Relaxed structures from a DFT study of interstitial N at the (112)[1-10] symmetric tilt grain boundary in θ-CuAl2

They can include metastable forms and reference structures, such as a clean host or a free molecule. Learned potentials proposed many of the starting structures, and made any amorphous part.

A bicrystal and its third vector (Al92Cu46N), relaxed in r2SCAN:
139
Lattice="8.4873 4.8752 -0.0084 0 9.7504 0.0031 -0.0284 0.0077 24.2074" pbc="T T T"
Cu 2.194 10.492 0.041
Al 5.271 6.208 0.233
Cu 5.395 8.651 0.213
Al 5.382 11.341 0.299
Al 1.02 3.474 0.86
Al 1.047 8.433 1.084
Cu 3.242 2.308 1.649
Cu 3.244 7.18 1.645
Cu 7.337 7.237 1.555
Cu 7.443 12.088 1.57
Al 3.94 4.648 1.844
Al 6.683 4.672 1.806
Al 3.841 9.616 1.832
Al 6.841 9.647 1.836
Al 1.087 1.119 2.417
Al 1.134 5.872 2.401
Al 5.327 7.288 3.095
Al 5.348 12.126 3.085
Al 2.421 3.539 3.825
Cu 3.236 6.003 3.815
Cu 7.459 6.038 3.755
Al 2.443 8.409 3.826
Al 8.255 8.429 3.791
Cu 3.22 10.9 3.829
Cu 7.489 10.923 3.8
Al 8.259 13.325 3.781
Al 5.361 4.732 4.464
Al 5.349 9.614 4.462
Al 1.1 1.226 5.237
Al 1.117 6.094 5.226
Al 4.003 2.388 5.893
Cu 3.23 4.822 5.903
Cu 7.484 4.833 5.861
Al 4 7.258 5.893
Al 6.713 7.272 5.869
Cu 3.232 9.697 5.893
Cu 7.473 9.718 5.867
Al 6.71 12.16 5.887
Al 1.107 3.59 6.556
Al 1.11 8.449 6.553
Al 5.372 4.896 7.262
Al 5.359 9.783 7.275
Al 8.256 6.135 7.936
Cu 7.48 8.527 7.945
Al 2.413 11.008 7.925
Al 8.287 11.001 7.946
Cu 3.244 3.653 7.985
Al 2.451 6.075 8.009
Cu 3.196 8.476 7.977
Cu 7.526 13.386 7.988
Al 5.361 7.247 8.607
Al 5.358 12.155 8.645
Al 1.069 3.747 9.38
Al 1.139 8.62 9.445
Al 6.641 4.944 9.808
Al 4.03 9.831 9.763
Al 6.783 9.875 9.873
Cu 3.19 2.448 10.101
Al 3.828 4.825 10.139
Cu 3.309 7.255 10.126
Cu 7.407 7.348 10.13
Cu 7.386 12.254 10.249
Al 1.007 6.095 10.871
N 1.334 9.574 11.088
Al 1.109 1.649 11.214
Al 5.199 11.553 11.421
Al 5.373 6.535 11.463
Cu 5.35 8.979 11.651
Al 8.086 8.73 12.018
Al 8.456 13.582 12.014
Cu 6.088 4.17 12.057
Al 2.761 8.693 12.083
Al 3.082 3.316 12.397
Cu 3.02 6.207 12.412
Al 7.387 11.132 13.095
Al 7.35 6.144 13.412
Cu 0.976 2.538 13.654
Cu 5.22 7.471 13.722
Cu 1.074 7.426 13.751
Al 4.478 9.945 13.829
Cu 5.184 12.325 13.75
Al 1.509 4.986 13.866
Al 4.55 5.039 13.95
Al 1.78 9.983 14.154
Al 7.31 8.754 14.621
Al 7.346 13.46 14.594
Al 3.092 2.518 15.206
Al 3.114 7.321 15.192
Cu 0.967 3.716 15.912
Al 0.18 6.189 15.937
Cu 5.167 8.641 15.896
Al 5.982 11.085 15.9
Al 0.145 1.334 15.997
Cu 5.204 3.74 15.951
Al 5.957 6.232 15.952
Cu 0.968 8.571 15.967
Al 3.075 5.018 16.602
Al 3.073 9.911 16.626
Al 7.311 8.546 17.373
Al 7.321 13.4 17.394
Al 1.727 2.485 18.02
Cu 0.959 4.916 18.007
Cu 5.201 4.939 18.03
Al 1.717 7.35 18.035
Al 4.43 7.386 18.015
Cu 0.951 9.796 18.027
Cu 5.194 9.823 18.017
Al 4.431 12.255 18.019
Al 7.323 6.198 18.665
Al 7.325 11.048 18.666
Al 3.076 4.852 19.431
Al 3.073 9.737 19.44
Cu 0.946 1.25 20.107
Al 0.142 3.623 20.067
Al 5.979 3.684 20.115
Cu 0.943 6.116 20.092
Cu 5.199 6.15 20.116
Al 0.155 8.504 20.094
Al 5.971 8.567 20.12
Cu 5.199 11.014 20.124
Al 3.072 2.508 20.767
Al 3.072 7.387 20.758
Al 7.32 5.95 21.455
Al 7.335 10.924 21.474
Al 1.67 4.754 21.982
Al 1.688 9.671 22.012
Al 4.49 4.938 22.153
Al 4.553 9.847 22.231
Cu 1.022 7.258 22.311
Cu 5.223 7.367 22.254
Cu 5.221 12.271 22.251
Cu 1.012 2.359 22.373
Al 7.378 8.496 22.896
Al 7.299 13.247 23.156
Al 3.186 3.06 23.532
Al 3.083 7.999 23.538
Al 8.195 5.859 23.991
Al 8.42 10.75 24.014
Cu 2.455 5.538 24.122
